Relaxed point defects in IrAsSe (P213)

Each is one defect in a periodic cell, named by the atoms that it adds and removes. Nearby atoms may have rearranged, and its site needn't be the most stable one. Unless it was free, the lattice is the bulk crystal's, which may come from another functional.

One Se vacancy (As24Ir24Se23), relaxed in r2SCANh:
71
Lattice="-5.9518 -5.9518 5.9518 -11.9036 0 11.9036 -5.9518 0 -11.9036" pbc="T T T"
As -8.222 -2.258 -8.224
Ir -8.879 -2.957 -6.008
Ir -11.865 -5.909 -5.911
Se -8.229 -0.683 -5.262
As -12.581 -3.668 -5.216
As -11.193 -0.715 -3.697
As -5.255 -0.723 -3.685
Ir -6.002 -2.97 -3.029
Ir -11.959 -2.918 -2.961
Ir -8.983 -0.044 -2.974
Ir -14.897 -0.026 -2.943
Ir -3.008 -0.032 -2.944
As -8.422 -2.495 -2.477
Se -12.601 -5.248 -2.261
As -14.176 -2.263 -2.256
As -15.595 -5.235 -0.705
As -9.644 -5.244 -0.72
Se -17.158 -2.273 -0.694
Se -11.215 -2.276 -0.692
Se -5.285 -2.289 -0.721
Ir -17.831 -5.916 0.027
Ir -11.877 -5.922 0.03
Ir -14.843 -2.998 -0.022
Ir -8.923 -3.033 -0.049
As -18.566 -3.674 0.719
As -12.606 -3.683 0.719
As -6.678 -3.684 0.7
Se -14.168 -0.687 0.708
Se -8.233 -0.715 0.666
Se -2.278 -0.69 0.701
Se -9.623 -3.675 2.278
Se -15.567 -3.649 2.286
As -17.124 -0.667 2.277
As -11.184 -0.708 2.262
As -5.249 -0.707 2.258
Ir -11.931 -2.95 2.948
Ir -5.986 -2.949 2.946
Ir -17.882 -2.932 2.961
Ir -14.863 -0.046 3.03
Ir -8.951 -0.029 2.993
Ir -3.01 -0.026 3.01
Se -18.541 -5.258 3.679
Se -12.62 -5.286 3.676
Se -6.649 -5.26 3.684
As -14.163 -2.269 3.686
As -8.219 -2.268 3.686
As -15.588 -5.254 5.225
As -9.641 -5.245 5.243
Se -5.251 -2.269 5.247
As -21.53 -5.216 5.273
Se -17.163 -2.281 5.261
Se -11.2 -2.29 5.255
Ir -14.854 -2.996 5.919
Ir -8.889 -3.003 5.928
Ir -17.825 -5.922 5.98
Ir -11.881 -5.929 5.975
Se -8.231 -0.688 6.648
As -18.581 -3.689 6.666
As -12.613 -3.686 6.665
Se -14.186 -0.69 6.655
Se -15.574 -3.674 8.221
Se -9.616 -3.675 8.225
As -11.191 -0.704 8.222
Ir -11.926 -2.946 8.906
Se -18.536 -5.275 9.637
Se -12.6 -5.258 9.625
As -14.171 -2.271 9.638
As -15.589 -5.242 11.187
Ir -17.822 -5.926 11.936
Ir -14.855 -3.003 11.879
Se -15.587 -3.675 14.187
